Relaxed structures: Cs2N3Br

Films of Cs2N3Br with (100) faces were cut to different thicknesses. Each has the bulk's composition, and bare surfaces. The in-plane lattice was held at the bulk's, and all atoms relaxed.

The (100) surface of Cs2N3Br (P4/mbm), 6.3 Å film, relaxed in HSE06:
12
Lattice="6.4208 0 0 0 8.3729 0 0 0 17.8068" pbc="T T F"
N 5.387 4.186 6.612
N 6.367 4.186 7.236
Br 0.055 0 7.399
Cs 3.26 2.065 7.416
Cs 3.26 6.308 7.416
N 0.933 4.186 7.878
N 4.143 4.186 9.929
Br 3.266 0 10.408
Cs 0.05 2.065 10.391
Cs 0.05 6.308 10.391
N 3.157 4.186 10.571
N 2.176 4.186 11.195

The (100) surface of Cs2N3Br (P4/mbm), 6.3 Å film, relaxed in PBEsol:
12
Lattice="6.2702 0 0 0 8.1445 0 0 0 17.8068" pbc="T T F"
N 5.262 4.072 6.609
N 6.217 4.072 7.294
Br 0.054 0 7.426
Cs 3.185 2 7.444
Cs 3.185 6.145 7.444
N 0.909 4.072 7.995
N 4.044 4.072 9.812
Br 3.189 0 10.381
Cs 0.049 2 10.363
Cs 0.049 6.145 10.363
N 3.082 4.072 10.513
N 2.127 4.072 11.198

The (100) surface of Cs2N3Br (P4/mbm), 6.3 Å film, relaxed in r2SCAN:
12
Lattice="6.3539 0 0 0 8.2776 0 0 0 17.8068" pbc="T T F"
N 5.367 4.139 6.598
N 6.305 4.139 7.295
Br 0.047 0 7.39
Cs 3.222 2.039 7.415
Cs 3.222 6.239 7.415
N 0.9 4.139 8.006
N 4.077 4.139 9.801
Br 3.223 0 10.417
Cs 0.045 2.039 10.392
Cs 0.045 6.239 10.392
N 3.128 4.139 10.512
N 2.19 4.139 11.209

The (100) surface of Cs2N3Br (P4/mbm), 9.4 Å film, relaxed in HSE06:
18
Lattice="6.4208 0 0 0 8.3729 0 0 0 20.9419" pbc="T T F"
N 5.376 4.186 6.549
N 6.35 4.186 7.185
Cs 3.226 2.059 7.331
Cs 3.226 6.313 7.331
Br 0.004 0 7.427
N 0.91 4.186 7.834
N 4.05 4.186 9.658
Br 3.21 0 10.471
Cs 0 2.097 10.471
N 3.21 4.186 10.471
Cs 0 6.276 10.471
N 2.371 4.186 11.284
N 5.511 4.186 13.107
Br 6.417 0 13.515
Cs 3.195 2.059 13.611
Cs 3.195 6.313 13.611
N 0.071 4.186 13.757
N 1.044 4.186 14.393

The (100) surface of Cs2N3Br (P4/mbm), 9.4 Å film, relaxed in PBEsol:
18
Lattice="6.2702 0 0 0 8.1445 0 0 0 20.9419" pbc="T T F"
N 5.235 4.072 6.604
N 6.194 4.072 7.283
Cs 3.142 1.987 7.4
Cs 3.142 6.157 7.4
Br 6.268 0 7.484
N 0.891 4.072 7.976
N 3.965 4.072 9.629
Br 3.135 0 10.471
Cs 0 2.037 10.471
N 3.135 4.072 10.471
Cs 0 6.108 10.471
N 2.305 4.072 11.313
N 5.379 4.072 12.966
Br 0.002 0 13.457
Cs 3.129 1.987 13.542
Cs 3.129 6.157 13.542
N 0.076 4.072 13.659
N 1.035 4.072 14.338

The (100) surface of Cs2N3Br (P4/mbm), 9.4 Å film, relaxed in r2SCAN:
18
Lattice="6.3539 0 0 0 8.2776 0 0 0 20.9419" pbc="T T F"
N 5.346 4.139 6.585
N 6.29 4.139 7.277
Br 6.352 0 7.415
Cs 3.183 2.025 7.353
Cs 3.183 6.252 7.353
N 0.89 4.139 7.98
N 3.999 4.139 9.628
Br 3.177 0 10.471
Cs 0 2.075 10.471
N 3.177 4.139 10.471
Cs 0 6.202 10.471
N 2.355 4.139 11.314
N 5.464 4.139 12.962
Br 0.001 0 13.527
Cs 3.171 2.025 13.589
Cs 3.171 6.252 13.589
N 0.064 4.139 13.665
N 1.008 4.139 14.357

The (100) surface of Cs2N3Br (P4/mbm), 12.5 Å film, relaxed in HSE06:
24
Lattice="6.4208 0 0 0 8.3729 0 0 0 24.077" pbc="T T F"
N 5.387 4.186 6.516
N 6.36 4.186 7.154
Cs 3.242 2.06 7.308
Cs 3.242 6.313 7.308
Br 0.026 0 7.368
N 0.919 4.186 7.805
N 4.042 4.186 9.63
Cs 0.028 2.092 10.4
Cs 0.028 6.281 10.4
Br 3.242 0 10.459
N 3.21 4.186 10.453
N 2.377 4.186 11.272
N 5.587 4.186 12.805
Br 0.031 0 13.618
N 0 4.186 13.624
Cs 3.239 2.092 13.677
Cs 3.239 6.281 13.677
N 0.831 4.186 14.447
N 4.129 4.186 16.272
Br 3.237 0 16.709
Cs 0.032 2.06 16.77
Cs 0.032 6.313 16.77
N 3.149 4.186 16.923
N 2.177 4.186 17.561

The (100) surface of Cs2N3Br (P4/mbm), 12.5 Å film, relaxed in PBEsol:
24
Lattice="6.2702 0 0 0 8.1445 0 0 0 24.077" pbc="T T F"
N 5.247 4.072 6.609
N 6.207 4.072 7.286
Cs 3.162 1.988 7.413
Cs 3.162 6.156 7.413
Br 0.022 0 7.459
N 0.905 4.072 7.978
N 3.972 4.072 9.649
Cs 0.032 2.024 10.438
Cs 0.032 6.12 10.438
Br 3.169 0 10.492
N 3.138 4.072 10.487
N 2.304 4.072 11.323
N 5.439 4.072 12.754
Br 0.034 0 13.585
Cs 3.167 2.024 13.639
N 0.003 4.072 13.59
Cs 3.167 6.12 13.639
N 0.837 4.072 14.428
N 4.04 4.072 16.099
Br 3.157 0 16.618
Cs 0.027 1.988 16.664
Cs 0.027 6.156 16.664
N 3.072 4.072 16.791
N 2.112 4.072 17.468

The (100) surface of Cs2N3Br (P4/mbm), 12.5 Å film, relaxed in r2SCAN:
24
Lattice="6.3539 0 0 0 8.2776 0 0 0 24.077" pbc="T T F"
N 5.355 4.139 6.567
Cs 3.202 2.025 7.346
N 6.301 4.139 7.255
Cs 3.202 6.252 7.346
Br 0.021 0 7.371
N 0.904 4.139 7.955
N 3.999 4.139 9.63
Cs 0.028 2.062 10.417
Cs 0.028 6.216 10.417
Br 3.207 0 10.47
N 3.173 4.139 10.47
N 2.347 4.139 11.307
N 5.524 4.139 12.77
Br 0.03 0 13.607
N 6.35 4.139 13.607
Cs 3.205 2.062 13.66
Cs 3.205 6.216 13.66
N 0.822 4.139 14.447
N 4.081 4.139 16.122
Br 3.198 0 16.706
Cs 0.025 2.025 16.731
Cs 0.025 6.252 16.731
N 3.124 4.139 16.822
N 2.179 4.139 17.51
